Relaxed surfaces of Ga2SnZnN4 (Pmn21)

Miller indices refer to the conventional cell with roughly a = 6.5 Å, b = 5.7 Å, c = 5.3 Å. A slab's termination, or an adsorbate's site, needn't be the most stable one. Unless it was free, the lattice is the bulk crystal's, which may come from another functional.

A (110) slab (12 Ga, 24 N, 6 Sn and 6 Zn atoms), relaxed in r2SCAN+rVV10:
48
Lattice="5.3164 0 0 0 8.6383 0 0 0 26.5178" pbc="T T F"
N 0.674 1.763 7.142
Zn 2.563 1.69 7.36
N 3.412 8.609 7.489
Ga 5.211 0.198 7.746
N 0.761 5.006 8.312
Sn 0.049 3.112 8.508
Ga 2.559 4.831 8.641
N 3.295 3.101 8.652
N 0.616 7.958 9.303
Sn 2.679 8.011 9.272
Ga 0.031 6.147 9.653
N 3.412 6.13 9.675
Ga 2.671 2.437 10.445
N 0.728 2.517 10.417
N 3.288 0.633 10.816
Zn 0.019 0.665 10.794
N 0.636 5.521 11.427
Zn 2.677 5.55 11.511
Ga 0.025 3.69 11.777
N 3.39 3.672 11.763
Ga 2.675 0.026 12.565
N 0.73 0.068 12.587
Sn 0.023 6.806 12.904
N 3.266 6.841 12.966
N 0.608 3.075 13.552
Sn 2.681 3.11 13.614
N 3.388 1.209 13.931
Ga 0.017 1.252 13.953
Ga 2.683 6.226 14.741
N 0.731 6.244 14.755
Zn 0.019 4.366 15.007
N 3.294 4.395 15.09
N 0.63 0.645 15.702
Zn 2.677 0.613 15.724
N 3.386 7.399 16.1
Ga 0.013 7.479 16.073
N 0.754 3.786 16.843
Ga 2.689 3.769 16.865
Sn 0.021 1.905 17.246
N 3.275 1.958 17.215
Ga 5.217 5.085 17.876
N 0.637 6.815 17.866
Sn 2.708 6.804 18.01
N 3.419 4.91 18.205
Ga 2.553 1.08 18.772
N 0.753 1.307 19.028
Zn 5.222 8.226 19.158
N 3.332 8.153 19.376

A (001) slab (16 Ga, 32 N, 8 Sn and 8 Zn atoms), relaxed in r2SCAN+rVV10 with the first 24 atoms held:
64
Lattice="5.6773 0 0 0 13.0214 0 0 0 24.9127" pbc="T T F"
Zn 0.981 0 11.744
Ga 3.756 1.626 11.743
Sn 0.938 3.255 11.745
Ga 3.756 4.885 11.743
Zn 0.981 6.511 11.744
Ga 3.756 8.136 11.743
Sn 0.938 9.766 11.745
Ga 3.756 11.396 11.743
N 4.676 0 12.329
N 4.676 6.511 12.329
N 4.655 3.255 12.357
N 4.655 9.766 12.357
N 1.954 1.619 12.456
N 1.954 4.892 12.456
N 1.954 8.13 12.456
N 1.954 11.403 12.456
Sn 4.739 0 14.403
Ga 1.921 1.63 14.401
Zn 4.697 3.255 14.402
Ga 1.921 4.881 14.401
Sn 4.739 6.511 14.403
Ga 1.921 8.141 14.401
Zn 4.697 9.766 14.402
Ga 1.921 11.392 14.401
N 2.121 9.217 6.454
N 2.121 10.315 6.454
Sn 4.642 6.516 8.534
Sn 4.642 13.017 8.534
Ga 1.901 1.59 9.383
Zn 4.658 3.255 9.402
Ga 1.901 4.921 9.383
Ga 1.898 8.101 9.366
Zn 4.655 9.766 9.398
Ga 1.898 11.431 9.366
N 0.973 3.255 9.534
N 0.923 6.514 9.518
N 0.923 13.019 9.518
N 0.966 9.766 9.568
N 3.733 1.584 9.709
N 3.733 4.927 9.709
N 3.725 8.102 9.717
N 3.725 11.43 9.717
N 0.998 3.255 14.868
N 1.037 6.537 14.923
N 0.984 9.766 14.943
N 1.037 12.995 14.923
N 3.726 1.638 14.967
N 3.726 4.872 14.967
N 3.71 8.184 15.015
N 3.71 11.348 15.015
Ga 4.105 8.161 16.93
Ga 4.105 11.371 16.93
Zn 0.839 0.263 17.096
Ga 3.797 1.639 17.069
Sn 1.005 3.255 17.124
Ga 3.797 4.872 17.069
Zn 0.839 6.248 17.096
Sn 1.112 9.766 17.113
N 4.702 3.255 17.445
N 4.689 6.53 17.393
N 4.689 13.002 17.393
N 2.017 1.58 17.611
N 2.017 4.931 17.611
N 4.792 9.766 17.556

A (010) slab (8 Ga, 16 N, 4 Sn and 4 Zn atoms), relaxed in r2SCAN+rVV10:
32
Lattice="5.3164 0 0 0 6.5107 0 0 0 23.8647" pbc="T T F"
N 3.402 1.661 7.158
N 3.402 4.849 7.158
Ga 5.183 1.637 7.465
Ga 5.183 4.874 7.465
N 0.654 0 8.041
Sn 2.716 0 8.04
Zn 2.692 3.255 8.008
N 0.678 3.255 8.083
N 3.285 0 10.086
Zn 5.313 0 10.124
Sn 0.017 3.255 10.092
N 3.273 3.255 10.108
Ga 2.693 1.62 10.983
Ga 2.693 4.891 10.983
N 0.744 1.61 11.052
N 0.744 4.901 11.052
N 3.402 1.645 12.812
N 3.402 4.865 12.812
Ga 0.035 1.636 12.882
Ga 0.035 4.875 12.882
Zn 2.655 3.255 13.74
N 0.615 0 13.757
Sn 2.675 0 13.773
N 0.627 3.255 13.779
N 3.336 0 15.782
Sn 0.058 3.255 15.824
N 3.312 3.255 15.824
Zn 0.034 0 15.857
Ga 2.524 1.618 16.4
Ga 2.524 4.892 16.4
N 0.744 1.594 16.707
N 0.744 4.917 16.707

A (100) slab (8 Ga, 16 N, 4 Sn and 4 Zn atoms), relaxed in r2SCAN+rVV10 with the first 16 atoms held:
32
Lattice="5.3164 0 0 0 5.6773 0 0 0 25.6825" pbc="T T F"
Ga 2.67 1.921 10.406
N 0.726 1.954 10.395
N 3.384 3.724 10.413
Ga 0.012 3.756 10.402
Sn 0.014 0.938 12.032
N 3.257 1.001 12.032
N 0.627 4.655 12.032
Zn 2.671 4.697 12.032
Ga 2.67 1.921 13.657
N 0.726 1.954 13.668
N 3.384 3.724 13.651
Ga 0.012 3.756 13.662
Zn 0.013 0.981 15.287
N 3.285 1.022 15.287
N 0.599 4.676 15.287
Sn 2.672 4.739 15.287
N 0.748 1.889 7.071
N 3.423 3.703 7.133
Ga 2.531 2.073 7.362
Ga 5.246 3.495 7.383
Zn 0.034 0.947 8.68
Sn 2.685 4.745 8.738
N 3.311 1.012 8.772
N 0.611 4.671 8.768
N 0.738 1.967 16.947
N 3.395 3.716 16.938
Ga 0.018 3.758 16.949
Ga 2.683 1.922 16.957
Sn 5.229 0.797 18.425
Zn 2.558 4.828 18.361
N 3.254 0.963 18.511
N 0.667 4.63 18.541

A (230) slab (28 Ga, 56 N, 14 Sn and 14 Zn atoms), relaxed in r2SCAN+rVV10:
112
Lattice="5.3164 0 0 0 22.5927 0 0 0 25.8633" pbc="T T F"
N 3.395 0.472 7.135
N 0.669 2.295 7.151
N 0.744 19.336 7.242
N 3.252 17.392 7.251
Sn 5.237 17.499 7.338
Ga 5.194 0.653 7.429
Zn 2.559 2.194 7.354
Ga 2.551 19.094 7.554
Sn 0.047 3.367 8.75
N 3.425 8.952 8.748
N 0.709 10.776 8.797
Ga 2.7 16.292 8.823
Ga 0.004 20.244 8.809
N 3.388 20.209 8.795
N 0.604 22.066 8.778
Sn 2.668 22.139 8.773
N 3.292 3.322 8.886
N 0.764 5.253 8.911
N 3.315 14.555 8.868
N 0.751 16.467 8.864
Zn 2.609 10.697 8.991
Ga 5.226 9.128 9.05
Zn 5.178 14.687 9.129
Ga 2.563 5.035 9.203
Ga 0.039 6.139 10.444
N 0.63 7.969 10.423
Sn 2.693 8.052 10.399
Sn 0.057 11.785 10.428
Ga 2.714 13.663 10.417
N 3.377 17.397 10.38
N 0.624 19.272 10.403
Zn 0.007 0.524 10.523
N 3.278 0.481 10.53
Ga 2.666 2.332 10.515
N 0.721 2.403 10.507
N 3.418 6.109 10.46
N 3.306 11.811 10.528
N 0.773 13.707 10.549
Ga 0.002 17.411 10.471
Zn 2.672 19.266 10.507
N 3.386 3.288 12.046
N 0.622 16.455 12.039
Ga 0.024 3.316 12.065
N 0.638 5.168 12.069
Zn 2.68 5.198 12.142
N 3.308 8.984 12.149
Ga 2.703 10.864 12.138
N 3.406 14.545 12.074
Ga 0.03 14.56 12.13
Sn 2.702 16.455 12.095
Sn 0.015 20.25 12.115
Ga 2.667 22.141 12.133
Zn 0.034 9.01 12.159
N 0.758 10.887 12.167
N 3.257 20.278 12.173
N 0.72 22.178 12.161
Ga 0.009 0.49 13.73
N 3.378 0.454 13.703
N 0.599 2.354 13.69
Sn 2.673 2.381 13.748
Ga 2.688 8.072 13.734
N 3.417 11.744 13.696
Ga 0.045 11.768 13.725
N 0.65 13.648 13.715
Zn 2.693 13.622 13.704
Zn 0.022 17.433 13.721
Sn 0.044 6.176 13.769
N 3.28 6.176 13.825
N 0.748 8.087 13.79
N 3.296 17.464 13.794
N 0.728 19.344 13.817
Ga 2.682 19.315 13.799
N 3.431 8.925 15.314
N 0.648 10.821 15.336
Ga 0.007 20.299 15.348
Zn 2.666 22.108 15.34
N 0.62 22.151 15.333
Zn 0.014 3.366 15.357
Ga 2.66 5.221 15.392
Ga 0.056 8.968 15.446
Sn 2.716 10.847 15.435
N 3.289 14.663 15.44
N 0.76 16.522 15.404
Ga 2.697 16.493 15.419
N 3.379 20.228 15.357
N 3.282 3.36 15.46
N 0.719 5.235 15.483
Sn 0.035 14.579 15.464
Zn 2.52 7.944 16.734
Ga 5.221 17.597 16.66
Ga 2.568 13.503 16.813
Zn 5.267 11.934 16.872
N 3.409 6.165 16.999
Ga 0.041 6.34 17.041
N 0.656 8.076 16.995
N 3.422 17.378 16.952
N 0.634 19.309 16.978
Sn 0.009 0.492 17.091
N 3.262 0.565 17.085
N 0.73 2.423 17.068
Ga 2.662 2.388 17.054
N 3.367 11.856 17.066
N 0.767 13.68 17.115
Sn 2.705 19.264 17.113
Ga 5.209 3.538 18.309
Ga 2.536 21.978 18.435
Sn 2.579 5.132 18.525
Zn 5.217 20.438 18.509
N 3.403 3.296 18.621
N 0.593 5.239 18.612
N 3.327 20.336 18.712
N 0.737 22.16 18.729

A (210) slab (16 Ga, 32 N, 8 Sn and 8 Zn atoms), relaxed in r2SCAN+rVV10:
64
Lattice="5.3164 0 0 0 13.0887 0 0 0 23.7687" pbc="T T F"
N 0.668 0.729 7.159
N 0.744 4.129 7.209
N 0.746 10.67 7.177
N 0.574 7.318 7.28
Sn 2.538 7.38 7.32
Zn 2.546 0.769 7.405
Ga 2.517 10.66 7.473
Ga 2.537 4.084 7.556
Sn 0.048 2.397 8.039
Ga 0.039 5.673 8.049
N 3.413 5.676 8.041
Zn 0.033 9.089 8.011
Ga 0.063 12.225 7.973
N 3.428 12.222 8.064
N 3.296 2.478 8.17
N 3.336 9.051 8.159
N 0.73 2.51 10.032
N 0.628 5.649 9.966
Zn 2.661 5.71 10.041
N 0.742 9.056 10.022
N 0.614 12.228 9.979
Sn 2.68 12.285 10.031
Ga 2.665 2.458 10.073
Ga 2.671 9.023 10.067
Zn 0.044 0.844 10.932
Ga 0.023 4.058 10.914
N 3.387 4.055 10.903
Sn 0.03 7.364 10.913
Ga 0.042 10.63 10.897
N 3.411 10.581 10.913
N 3.313 0.887 10.996
N 3.27 7.408 10.967
N 0.611 4.062 12.802
N 0.655 10.582 12.773
Zn 2.702 10.625 12.837
Ga 2.701 0.84 12.872
N 0.753 0.889 12.856
Sn 2.688 4.105 12.856
N 0.729 7.415 12.866
Ga 2.681 7.411 12.855
Ga 0.012 2.447 13.701
N 3.4 2.414 13.747
Zn 0.003 5.759 13.728
Ga 0.007 9.012 13.696
N 3.389 8.96 13.736
Sn 0.022 12.274 13.738
N 3.286 5.82 13.802
N 3.273 12.33 13.79
N 0.678 2.419 15.61
N 0.637 8.991 15.598
N 0.755 5.794 15.728
Ga 2.697 5.796 15.719
Sn 2.706 9.072 15.73
N 0.77 12.336 15.704
Zn 2.691 2.38 15.758
Ga 2.721 12.333 15.796
Ga 5.195 7.385 16.213
Ga 5.175 0.809 16.295
Sn 5.196 4.089 16.449
Zn 5.204 10.701 16.364
N 3.233 4.151 16.488
N 3.404 0.799 16.592
N 3.402 7.34 16.56
N 3.326 10.74 16.61
